Relaxed structures from a DFT study of these cases:
- an O vacancy with added N near the interface of amorphous Al2O3 on amorphous InGa3Zn2O8
- an O vacancy near the interface of amorphous Al2O3 on amorphous InGa3Zn2O8

They can include metastable forms and reference structures, such as a clean host or a free molecule. Learned potentials proposed many of the starting structures, and made any amorphous part.

A periodic cell (Al52Ga30In10NO157Zn20, charge +1), relaxed in r2SCAN:
270
Lattice="11 0 0 0 11 0 0 0 25.3497" pbc="T T T"
O 7.902 9.441 0.234
Ga 8.395 4.006 0.33
O 0.351 9.962 0.281
In 2.564 3.923 0.445
Zn 7.625 0.384 0.673
Zn 3.696 0.699 0.7
O 5.606 7.235 0.655
Ga 9.641 9.142 0.918
Ga 5.574 5.26 0.975
Ga 3.511 7.379 1.011
O 3.726 5.494 1.15
O 5.846 3.216 1.188
O 9.043 5.528 1.183
O 1.592 7.787 1.211
In 0.075 6.253 1.291
O 9.023 2.862 1.631
O 3.07 2.308 1.672
Zn 10.963 2.923 1.743
O 3.358 10.109 1.711
O 0.427 1.048 1.804
Zn 1.496 9.746 1.922
O 6.306 0.378 2.132
O 9.04 10.612 2.117
O 0.879 4.495 2.308
O 9.911 7.855 2.321
Ga 6.061 2.113 2.608
O 6.04 5.541 2.794
Zn 8.369 6.442 2.804
O 3.988 7.83 2.789
O 7.289 8.027 3.042
Ga 10.326 0.411 3.181
Zn 8.733 3.66 3.343
Ga 2.857 2.022 3.449
Ga 5.672 7.312 3.374
Ga 3.897 9.87 3.445
In 7.323 10.044 3.422
O 0.42 9.868 3.607
O 0.959 6.736 3.83
O 7.3 2.444 3.934
O 4.677 2.554 3.855
Zn 4.801 4.593 3.898
Ga 10.741 8.114 3.965
O 2.898 0.349 4.11
Ga 1.312 4.827 4.079
O 10.016 1.903 4.281
O 8.725 5.255 4.324
Zn 2.803 7.16 4.298
O 5.47 9.771 4.38
O 1.795 2.967 4.564
O 3.139 5.25 4.667
O 8.687 10.694 4.905
O 2.995 8.924 5.02
Zn 1.657 10.367 5.149
Ga 8.312 1.522 5.22
O 5.233 7.231 5.184
Ga 5.486 2.451 5.568
O 5.897 4.262 5.611
O 10.022 7.993 5.615
O 0.531 4.707 5.804
Zn 10.674 2.943 5.889
Ga 4.662 8.857 5.974
O 6.655 1.15 6.12
In 7.784 5.01 6.229
Zn 4.766 5.862 6.395
O 8.742 2.872 6.499
In 2.429 3.836 6.536
Zn 10.732 6.322 6.585
O 4.041 2.422 6.729
In 9.096 9.556 6.671
O 0.548 10.287 6.665
O 4.529 10.455 6.98
O 7.055 9.15 7.177
O 0.93 2.454 7.431
O 1.338 7.05 7.424
Ga 6.308 10.809 7.391
O 9.187 5.73 7.497
O 6.286 6.002 7.638
O 3.62 5.078 7.731
Ga 0.841 8.733 7.745
Zn 1.462 0.574 7.771
O 4.198 8.042 7.76
O 8.81 0.233 8.056
Ga 4.419 1.9 8.446
O 10.095 8.825 8.439
In 8.002 2.206 8.466
Ga 3.833 9.779 8.647
O 6.101 1.154 8.705
Zn 2.86 6.7 8.688
In 6.15 7.81 8.768
O 3.114 0.731 8.891
Ga 5.405 4.815 8.917
O 2.003 9.527 8.879
O 7.087 3.985 9.061
Ga 0.33 2.73 9.203
Zn 8.735 5.115 9.259
O 9.606 3.2 9.513
O 5.453 9.686 9.614
O 0.22 0.857 9.675
O 4.468 3.28 9.651
O 1.581 3.941 9.803
Ga 9.562 10.908 9.758
O 4.795 6.292 9.921
Ga 9.481 7.874 9.883
O 7.755 7.291 9.956
Zn 1.875 0.038 10.361
O 10.024 6.206 10.382
O 8.179 0.963 10.548
Zn 6.266 0.206 10.562
O 2.022 6.932 10.575
Ga 3.043 3.323 10.802
O 9.796 9.445 10.947
In 0.723 5.388 11.178
O 2.924 9.787 11.323
O 2.413 1.74 11.53
In 9.094 2.557 11.642
Ga 4.412 6.338 11.724
Zn 7.834 6.284 11.735
Ga 2.111 8.271 11.867
O 5.281 0.976 12.046
O 10.934 3.522 11.982
O 3.475 4.666 12.008
O 8.188 4.425 12.141
O 6.047 6.852 12.383
Zn 3.64 0.127 12.523
O 10.265 1.054 12.799
Ga 1.044 1.524 12.805
Ga 9.809 9.066 12.79
O 3.446 7.454 12.895
O 8.447 7.826 12.923
O 0.577 8.284 13.018
O 0.604 5.609 13.314
Ga 6.169 1.782 13.404
O 1.931 0.033 13.51
Ga 6.691 8.194 13.541
O 8.009 2.074 13.613
O 5.954 3.605 13.624
Al 10.998 4.029 13.708
Zn 4.087 4.082 13.709
Al 7.78 4.068 13.826
O 6.537 9.995 13.779
O 1.217 2.813 14.07
Al 0.625 7.015 14.324
O 9.661 9.995 14.366
Ga 9.411 0.922 14.553
O 9.494 4.007 14.632
O 7.48 5.601 14.743
Al 3.723 7.468 14.679
O 4.15 5.671 14.946
O 5.655 7.584 15.035
O 5.506 1.277 15.107
O 3.313 9.232 15.104
Al 1.948 10.425 15.14
O 2.076 6.802 15.276
Al 6.483 10.755 15.34
O 3.266 3.372 15.431
O 10.223 7.218 15.362
Al 5.844 5.767 15.55
Al 1.417 2.483 15.828
Al 2.554 5.09 15.815
Al 9.862 8.96 15.834
O 8.084 0.323 15.898
O 10.499 1.888 15.9
Al 8.602 6.473 15.894
O 2.247 0.913 16.034
Al 4.784 2.657 16.077
O 0.87 4.273 16.109
O 0.591 9.634 16.057
O 8.204 8.238 16.169
Al 9.744 3.531 16.409
O 5.785 4.085 16.359
O 5.761 9.731 16.562
Al 4.079 9.325 16.707
O 8.071 2.873 16.929
Al 6.555 8.113 16.954
O 8.933 5.143 17.091
O 6.716 6.295 17.068
O 4.232 7.678 17.22
Al 8.056 1.213 17.43
Al 7.164 4.396 17.452
O 4.356 1.948 17.599
O 2.708 5.276 17.566
O 2.936 10.177 17.644
O 1.607 2.513 17.784
Al 1.146 9.611 17.777
Al 2.744 1.011 17.88
Al 1.222 4.346 18.142
Al 2.893 6.945 18.062
O 6.598 0.625 18.239
O 10.386 3.47 18.209
O 1.473 7.955 18.214
O 10.271 9.104 18.3
O 9.457 0.859 18.459
Al 0.02 1.817 18.549
O 0.2 5.783 18.529
O 0.955 0.184 18.619
O 7.038 8.676 18.603
Al 9.608 5.065 18.911
Al 10.835 7.463 19
Al 5.248 1.602 19.094
N 6.962 4.172 19.298
O 9.017 6.792 19.254
Al 6.524 10.232 19.39
Al 9.609 10.36 19.401
O 3.472 0.979 19.627
O 3.408 6.762 19.734
O 6.431 2.825 19.891
Al 7.55 7.518 19.86
O 4.962 9.406 19.879
O 1.891 4.245 20.009
O 5.998 6.627 20.119
O 0.543 1.886 20.269
O 8.082 10.39 20.277
Al 4.689 7.769 20.431
Al 1.117 0.155 20.489
O 5.753 0.623 20.558
O 9.892 4.729 20.649
O 2.264 9.754 20.616
Al 6.122 4.974 20.688
O 0.294 7.506 20.718
Al 3.908 10.6 20.694
Al 2.942 5.435 20.771
O 10.558 10.361 20.871
Al 1.38 3.041 21.224
O 4.442 4.582 21.299
Al 0.148 5.834 21.547
O 7.39 8.195 21.463
Al 6.828 1.711 21.559
Al 1.833 8.173 21.568
O 1.907 6.234 21.945
O 3.734 8.142 21.884
Al 7.985 9.722 21.939
O 8.45 2.437 22.011
Al 8.969 4.295 22.096
O 7.299 4.989 22.075
O 2.802 2.519 22.241
O 1.193 0.462 22.281
O 0.494 3.994 22.398
O 4.039 10.979 22.488
O 7.088 0.105 22.692
Al 4.265 3.425 22.658
Al 10.843 10.293 22.698
O 5.788 2.543 22.772
O 9.871 6.041 22.796
O 9.361 9.246 22.949
Al 2.639 0.907 23.072
O 1.013 8.887 23.065
O 5.141 6.342 23.357
Al 6.748 5.85 23.517
Al 4.334 7.847 23.49
Al 5.501 10.815 23.508
Al 8.923 1.894 23.644
Al 9.386 7.545 23.568
O 10.193 0.696 23.96
O 9.395 3.704 23.989
O 5.564 9.105 23.982
Al 0.178 4.059 24.097
O 7.743 7.166 24.136
O 4.172 3.508 24.415
O 3.028 8.028 24.639
O 2.239 0.636 24.725
Al 5.826 2.621 24.746
Al 1.202 8.429 24.808
O 5.238 0.887 24.87
O 7.633 1.973 24.852
O 6.782 4.651 24.868
O 1.043 5.271 24.995
O 10.425 7.74 25.005
O 0.673 2.706 25.138
Al 6.707 8.263 25.085
Al 0.555 0.839 25.304

A periodic cell (Al52Ga30In10NO157Zn20, charge +4, net moment 1 μB), relaxed in r2SCAN:
270
Lattice="11 0 0 0 11 0 0 0 25.3497" pbc="T T T"
Al 0.609 0.807 0.004
O 7.948 9.456 0.287
O 0.415 9.933 0.314
Ga 8.471 3.954 0.4
In 2.58 3.885 0.509
O 5.605 7.095 0.494
Zn 7.742 0.4 0.728
Zn 3.72 0.655 0.749
Ga 9.709 9.121 0.934
Ga 3.575 7.312 1.019
Ga 5.586 5.152 1.069
O 5.853 3.143 1.235
O 9.149 5.465 1.205
O 1.684 7.764 1.211
O 3.751 5.43 1.252
In 0.158 6.232 1.299
O 9.076 2.756 1.64
O 3.109 2.26 1.704
O 3.441 10.036 1.724
O 0.506 1.028 1.847
Zn 0.018 2.894 1.779
Zn 1.573 9.702 1.948
O 6.362 0.328 2.127
O 9.13 10.586 2.146
O 0.952 4.467 2.313
O 9.975 7.823 2.324
Ga 6.082 2.037 2.655
O 6.093 5.489 2.842
Zn 8.445 6.404 2.788
O 4.092 7.767 2.798
O 7.314 7.974 2.898
Ga 10.414 0.371 3.219
Zn 8.793 3.55 3.361
Ga 5.752 7.257 3.443
In 7.405 9.981 3.378
Ga 2.884 1.973 3.478
Ga 3.992 9.821 3.463
O 0.503 9.826 3.634
O 1.029 6.719 3.822
O 4.705 2.501 3.892
Zn 4.822 4.519 3.898
O 7.33 2.385 3.964
Ga 10.797 8.089 3.969
O 2.974 0.297 4.119
Ga 1.366 4.821 4.09
O 10.035 1.851 4.304
O 8.798 5.187 4.274
Zn 2.853 7.164 4.295
O 5.582 9.71 4.372
O 1.839 2.966 4.571
O 3.214 5.26 4.74
O 8.693 10.632 4.926
O 3.154 8.881 5.055
Zn 1.777 10.283 5.179
Ga 8.317 1.449 5.254
O 5.434 7.19 5.268
Ga 5.492 2.396 5.614
O 5.91 4.217 5.628
O 10.024 7.946 5.592
O 0.548 4.7 5.797
Zn 10.696 2.927 5.851
Ga 4.873 8.866 6.017
In 7.821 4.931 6.126
O 6.685 1.145 6.22
Zn 4.733 5.811 6.329
O 8.767 2.848 6.493
In 2.411 3.825 6.569
Zn 10.722 6.293 6.586
In 8.99 9.426 6.641
O 0.593 10.285 6.639
O 4.025 2.436 6.749
O 4.602 10.472 7.006
O 6.945 9.046 7.123
O 0.899 2.47 7.423
O 9.115 5.758 7.433
O 1.304 7.057 7.416
O 6.258 5.924 7.649
Ga 6.389 10.785 7.557
Zn 1.441 0.611 7.71
O 3.618 5.107 7.735
Ga 0.816 8.752 7.725
O 4.248 8.021 7.772
O 8.562 0.13 8.048
In 7.949 2.236 8.413
O 10.059 8.87 8.418
Ga 4.375 1.868 8.451
Ga 3.831 9.782 8.613
Zn 2.828 6.784 8.657
O 6.074 1.234 8.769
In 6.128 7.787 8.838
O 3.062 0.696 8.855
O 6.998 4.122 8.917
Ga 5.211 4.797 8.928
O 2.021 9.431 8.896
Ga 0.258 2.74 9.186
Zn 8.746 5.188 9.229
O 9.521 3.237 9.461
O 0.132 0.845 9.594
O 5.514 9.747 9.554
O 4.399 3.253 9.668
Ga 9.477 10.896 9.711
O 1.544 3.93 9.754
O 4.799 6.304 9.928
O 7.779 7.2 9.919
Ga 9.485 7.882 9.867
Zn 1.801 0.012 10.296
O 10.125 6.237 10.261
O 8.154 1.005 10.521
Zn 6.247 0.264 10.597
O 2.138 6.922 10.6
Ga 2.962 3.296 10.805
O 9.711 9.452 10.922
In 0.763 5.41 11.143
O 2.906 9.821 11.289
O 2.334 1.707 11.491
In 9.064 2.581 11.614
Zn 7.697 6.297 11.738
Ga 4.265 6.379 11.692
Ga 2.068 8.328 11.842
O 10.896 3.561 11.906
O 5.226 1.024 12.041
O 3.382 4.671 11.983
O 8.135 4.455 12.091
O 5.927 6.904 12.363
Zn 3.598 0.151 12.498
O 10.222 1.092 12.774
Ga 1.009 1.493 12.802
Ga 9.732 9.062 12.759
O 3.362 7.502 12.905
O 8.356 7.836 12.91
O 0.515 8.293 12.953
O 0.63 5.615 13.284
Ga 6.124 1.823 13.393
O 1.896 0.012 13.501
Ga 6.597 8.242 13.505
O 7.969 2.114 13.587
O 5.913 3.648 13.59
Al 10.975 4.041 13.623
Zn 4.045 4.106 13.672
Al 7.755 4.08 13.783
O 6.47 10.035 13.765
O 1.178 2.822 14.029
Al 0.61 7.037 14.268
O 9.613 10.027 14.313
Ga 9.375 0.958 14.517
O 9.487 4.042 14.57
Al 3.659 7.496 14.658
O 7.448 5.59 14.751
O 4.088 5.699 14.914
O 5.597 7.616 15.036
O 5.471 1.314 15.094
O 3.27 9.235 15.139
Al 1.912 10.432 15.138
O 2.022 6.83 15.289
O 10.194 7.271 15.277
Al 6.444 10.792 15.328
O 3.207 3.394 15.403
Al 5.778 5.808 15.496
Al 1.388 2.487 15.79
Al 2.495 5.104 15.781
Al 8.612 6.533 15.81
Al 9.824 9.005 15.769
O 8.057 0.361 15.867
O 10.48 1.904 15.873
O 2.212 0.922 16.021
Al 4.725 2.68 16.047
O 0.533 9.672 16.049
O 0.805 4.271 16.11
O 8.182 8.269 16.16
Al 9.829 3.594 16.346
O 5.74 4.106 16.308
O 5.739 9.77 16.567
Al 4.057 9.352 16.725
O 8.106 2.939 16.875
Al 6.519 8.133 16.94
O 8.976 5.209 17.026
O 6.682 6.307 17.027
Al 7.231 4.499 17.173
O 4.255 7.737 17.34
Al 8.067 1.27 17.379
O 2.698 5.275 17.53
O 4.291 1.96 17.562
O 2.903 10.199 17.658
O 1.577 2.52 17.782
Al 1.097 9.64 17.767
Al 2.701 1.02 17.862
Al 2.847 6.948 18.025
O 6.591 0.719 18.21
O 10.369 3.508 18.207
Al 1.245 4.337 18.156
O 1.448 7.983 18.179
O 10.263 9.144 18.34
O 9.421 0.894 18.471
O 0.929 0.206 18.634
Al 10.993 1.845 18.557
O 0.267 5.808 18.572
O 6.969 8.681 18.615
Al 9.675 5.12 18.86
Al 5.181 1.634 19.044
Al 10.833 7.506 18.99
N 6.907 4.16 19.068
O 9.017 6.804 19.167
Al 6.549 10.31 19.359
Al 9.588 10.39 19.422
O 6.083 3.36 19.549
O 3.502 0.978 19.63
O 3.339 6.763 19.713
Al 7.556 7.501 19.826
O 1.899 4.206 20.016
O 5.011 9.541 19.971
O 5.941 6.649 20.154
O 0.51 1.891 20.282
Al 4.612 7.85 20.279
O 8.055 10.347 20.295
Al 1.059 0.155 20.498
O 5.916 0.947 20.519
O 9.811 4.765 20.62
O 2.224 9.732 20.609
O 0.247 7.544 20.721
Al 3.802 10.595 20.713
Al 2.879 5.443 20.772
O 10.512 10.384 20.911
Al 1.36 3.025 21.246
O 4.336 4.64 21.47
Al 5.849 5.576 21.517
Al 0.087 5.874 21.515
O 7.561 8.053 21.479
Al 1.805 8.154 21.579
Al 6.876 1.576 21.832
O 3.762 8.085 21.849
O 1.84 6.237 21.935
Al 8.018 9.632 21.944
O 8.468 2.397 22.08
Al 9.033 4.28 22.141
O 7.364 4.991 22.23
O 1.209 0.447 22.279
O 2.773 2.504 22.289
O 0.396 3.958 22.38
O 4.055 10.973 22.472
Al 4.235 3.37 22.729
Al 10.856 10.297 22.739
O 7.04 10.976 22.713
O 5.797 2.552 22.844
O 9.877 6.035 22.819
O 9.386 9.254 23.002
Al 2.641 0.881 23.098
O 5.435 6.381 23.087
O 1.046 8.887 23.082
Al 4.408 7.797 23.453
Al 9.463 7.557 23.596
Al 5.468 10.737 23.56
Al 9.016 1.91 23.721
Al 6.964 5.838 23.76
O 10.247 0.679 24.009
O 9.436 3.698 24.047
O 5.589 9.041 24.018
Al 0.23 4.043 24.114
O 7.86 7.205 24.278
O 4.205 3.529 24.473
O 3.088 7.875 24.591
O 2.278 0.587 24.747
Al 5.838 2.568 24.802
Al 1.274 8.391 24.814
O 5.222 0.853 24.873
O 7.656 1.928 24.851
O 6.842 4.61 24.994
O 1.115 5.247 24.992
O 10.511 7.715 25.021
O 0.716 2.68 25.155
Al 6.752 8.276 25.178

A periodic cell (Al52Ga30In10NO157Zn20, charge +2, net moment 1 μB), relaxed in r2SCAN:
270
Lattice="11 0 0 0 11 0 0 0 25.3497" pbc="T T T"
O 7.891 9.411 0.242
O 0.353 9.942 0.287
Ga 8.399 4.035 0.361
In 2.546 3.9 0.48
O 5.58 7.162 0.615
Zn 7.633 0.357 0.691
Zn 3.685 0.68 0.734
Ga 9.639 9.124 0.92
Ga 5.557 5.212 1.005
Ga 3.501 7.338 1.026
O 5.84 3.189 1.2
O 3.711 5.456 1.193
O 9.052 5.54 1.2
O 1.594 7.775 1.222
In 0.086 6.242 1.309
O 9.011 2.858 1.626
O 3.064 2.282 1.691
O 3.358 10.07 1.706
O 0.417 1.033 1.816
Zn 10.949 2.902 1.769
Zn 1.493 9.726 1.936
O 6.297 0.357 2.135
O 9.037 10.598 2.113
O 0.886 4.471 2.305
O 9.911 7.849 2.326
Ga 6.055 2.087 2.625
O 6.043 5.517 2.809
Zn 8.377 6.446 2.826
O 3.996 7.803 2.791
O 7.269 8.019 2.994
Ga 10.314 0.388 3.199
Zn 8.728 3.649 3.353
Ga 5.673 7.287 3.392
Ga 3.901 9.842 3.443
In 7.321 10.027 3.428
Ga 2.857 2.005 3.47
O 0.42 9.855 3.613
O 0.956 6.717 3.812
O 7.302 2.432 3.932
O 4.675 2.538 3.867
Zn 4.798 4.576 3.914
Ga 10.745 8.102 3.97
O 2.902 0.324 4.102
Ga 1.312 4.81 4.082
O 10.013 1.905 4.271
O 8.727 5.249 4.328
Zn 2.797 7.142 4.303
O 5.472 9.751 4.382
O 1.79 2.952 4.573
O 3.135 5.237 4.674
O 8.703 10.689 4.888
O 2.998 8.903 5.017
Ga 8.312 1.515 5.221
O 5.248 7.218 5.197
Zn 1.665 10.351 5.151
Ga 5.484 2.438 5.581
O 5.901 4.247 5.62
O 10.013 7.982 5.611
O 0.527 4.701 5.804
Zn 10.675 2.933 5.886
Ga 4.664 8.847 5.978
O 6.657 1.133 6.113
In 7.785 5.007 6.232
Zn 4.77 5.848 6.401
O 8.74 2.868 6.495
In 2.425 3.834 6.546
Zn 10.731 6.315 6.586
O 4.034 2.416 6.732
In 9.096 9.551 6.666
O 0.547 10.283 6.659
O 4.526 10.45 6.976
O 7.055 9.144 7.166
O 0.928 2.445 7.425
O 1.342 7.05 7.405
Ga 6.305 10.801 7.393
O 9.185 5.732 7.5
O 6.291 5.994 7.642
O 3.62 5.074 7.736
Ga 0.842 8.73 7.738
Zn 1.47 0.57 7.758
O 4.199 8.039 7.759
O 8.806 0.229 8.049
Ga 4.418 1.899 8.449
O 10.097 8.821 8.429
In 7.999 2.204 8.457
Ga 3.831 9.778 8.645
O 6.101 1.155 8.697
Zn 2.861 6.7 8.67
In 6.152 7.809 8.759
O 3.112 0.731 8.891
Ga 5.414 4.812 8.922
O 2.002 9.526 8.873
O 7.092 3.98 9.076
Ga 0.33 2.726 9.194
Zn 8.739 5.106 9.257
O 9.607 3.197 9.502
O 5.456 9.688 9.604
O 0.214 0.86 9.677
O 4.474 3.28 9.653
Ga 9.559 10.91 9.749
O 1.581 3.944 9.783
O 4.804 6.294 9.917
Ga 9.478 7.874 9.867
O 7.748 7.313 9.965
Zn 1.865 0.042 10.349
O 10.014 6.208 10.383
O 8.178 0.964 10.544
O 2.013 6.944 10.549
Zn 6.269 0.207 10.551
Ga 3.041 3.332 10.787
O 9.794 9.447 10.934
In 0.727 5.396 11.151
O 2.924 9.801 11.31
O 2.414 1.754 11.528
In 9.089 2.567 11.618
Ga 4.414 6.344 11.71
Zn 7.832 6.296 11.723
Ga 2.103 8.285 11.834
O 5.282 0.989 12.03
O 10.937 3.528 11.955
O 3.461 4.681 11.993
O 8.2 4.44 12.136
O 6.043 6.847 12.397
Zn 3.634 0.15 12.499
O 10.262 1.082 12.796
Ga 1.043 1.542 12.794
Ga 9.802 9.072 12.769
O 3.437 7.468 12.865
O 8.445 7.83 12.935
O 0.577 8.301 13.002
O 0.603 5.618 13.297
Ga 6.167 1.802 13.38
O 1.927 0.048 13.499
Ga 6.684 8.213 13.524
O 8.005 2.098 13.607
O 5.95 3.625 13.613
Al 10.983 4.04 13.668
Zn 4.078 4.09 13.684
Al 7.781 4.075 13.811
O 6.54 10.01 13.769
O 1.195 2.83 14.069
Al 0.628 7.028 14.297
O 9.652 10.016 14.34
Ga 9.411 0.946 14.535
O 9.5 4.022 14.63
Al 3.71 7.481 14.634
O 7.483 5.6 14.753
O 4.141 5.687 14.922
O 5.64 7.604 15.027
O 5.508 1.295 15.085
O 3.3 9.231 15.104
Al 1.935 10.43 15.122
O 2.073 6.815 15.265
O 10.226 7.241 15.336
Al 6.488 10.778 15.324
O 3.258 3.384 15.413
Al 5.83 5.795 15.515
Al 1.419 2.494 15.818
Al 2.556 5.105 15.799
Al 9.855 8.982 15.793
O 8.087 0.361 15.886
O 10.496 1.902 15.917
Al 8.618 6.508 15.86
O 2.226 0.914 16.026
Al 4.776 2.664 16.048
O 0.876 4.284 16.136
O 0.575 9.65 16.053
O 8.205 8.258 16.174
O 5.776 4.099 16.336
Al 9.783 3.557 16.398
O 5.766 9.759 16.55
Al 4.085 9.342 16.693
O 8.088 2.921 16.981
Al 6.538 8.133 16.959
O 8.959 5.181 17.079
O 6.709 6.308 17.051
Al 7.188 4.47 17.343
O 4.29 7.724 17.289
Al 8.072 1.236 17.421
O 4.339 1.928 17.554
O 2.75 5.29 17.551
O 2.942 10.185 17.64
O 1.62 2.519 17.788
Al 1.145 9.632 17.769
Al 2.739 1.008 17.862
Al 1.274 4.348 18.135
Al 2.92 6.962 18.058
O 6.613 0.647 18.23
O 10.406 3.501 18.208
O 1.502 7.98 18.203
O 10.299 9.133 18.339
O 9.454 0.876 18.48
Al 0.027 1.833 18.544
O 0.283 5.815 18.54
O 0.967 0.202 18.624
O 7.03 8.703 18.616
Al 9.705 5.122 18.857
Al 5.227 1.597 19.047
Al 10.875 7.501 18.994
N 6.716 4.256 19.216
O 9.048 6.808 19.191
Al 6.551 10.28 19.409
Al 9.609 10.375 19.427
O 3.517 0.962 19.617
O 6.187 3.075 19.655
O 3.411 6.765 19.74
Al 7.596 7.535 19.842
O 1.896 4.236 20.013
O 5.021 9.464 19.993
O 6.008 6.683 20.146
O 0.536 1.892 20.27
O 8.084 10.367 20.319
Al 4.671 7.799 20.433
Al 1.094 0.16 20.497
O 5.863 0.78 20.541
O 9.829 4.741 20.604
O 2.245 9.748 20.612
O 0.288 7.52 20.723
Al 3.854 10.591 20.714
Al 6.087 5.071 20.802
Al 2.929 5.437 20.775
O 10.549 10.372 20.902
Al 1.366 3.042 21.233
O 4.425 4.588 21.32
Al 0.121 5.85 21.527
O 7.581 8.088 21.489
Al 1.821 8.171 21.589
Al 6.842 1.556 21.788
O 1.879 6.214 21.945
O 3.715 8.13 21.898
Al 8.019 9.662 21.968
O 8.442 2.379 22.057
Al 9.021 4.279 22.119
O 7.328 4.95 22.081
O 1.209 0.47 22.28
O 2.784 2.547 22.267
O 0.396 3.967 22.376
O 4.04 10.995 22.482
Al 4.259 3.436 22.692
Al 10.858 10.304 22.732
O 7.026 10.981 22.735
O 5.783 2.547 22.809
O 9.861 6.029 22.786
O 9.384 9.26 23.008
Al 2.64 0.926 23.092
O 1.027 8.893 23.078
O 5.182 6.296 23.256
Al 6.78 5.816 23.543
Al 4.325 7.766 23.496
Al 9.382 7.537 23.569
Al 5.442 10.729 23.568
Al 8.97 1.91 23.709
O 10.222 0.696 23.981
O 9.394 3.707 24.017
O 5.531 9.031 24.01
Al 0.186 4.053 24.107
O 7.751 7.14 24.161
O 4.167 3.501 24.445
O 3.013 7.937 24.632
O 2.243 0.621 24.736
O 7.622 1.914 24.842
Al 5.819 2.589 24.775
Al 1.201 8.4 24.818
O 5.209 0.859 24.878
O 6.786 4.621 24.884
O 1.05 5.264 24.993
O 10.432 7.714 25.003
O 0.675 2.695 25.142
Al 6.703 8.222 25.117
Al 0.566 0.822 25.332
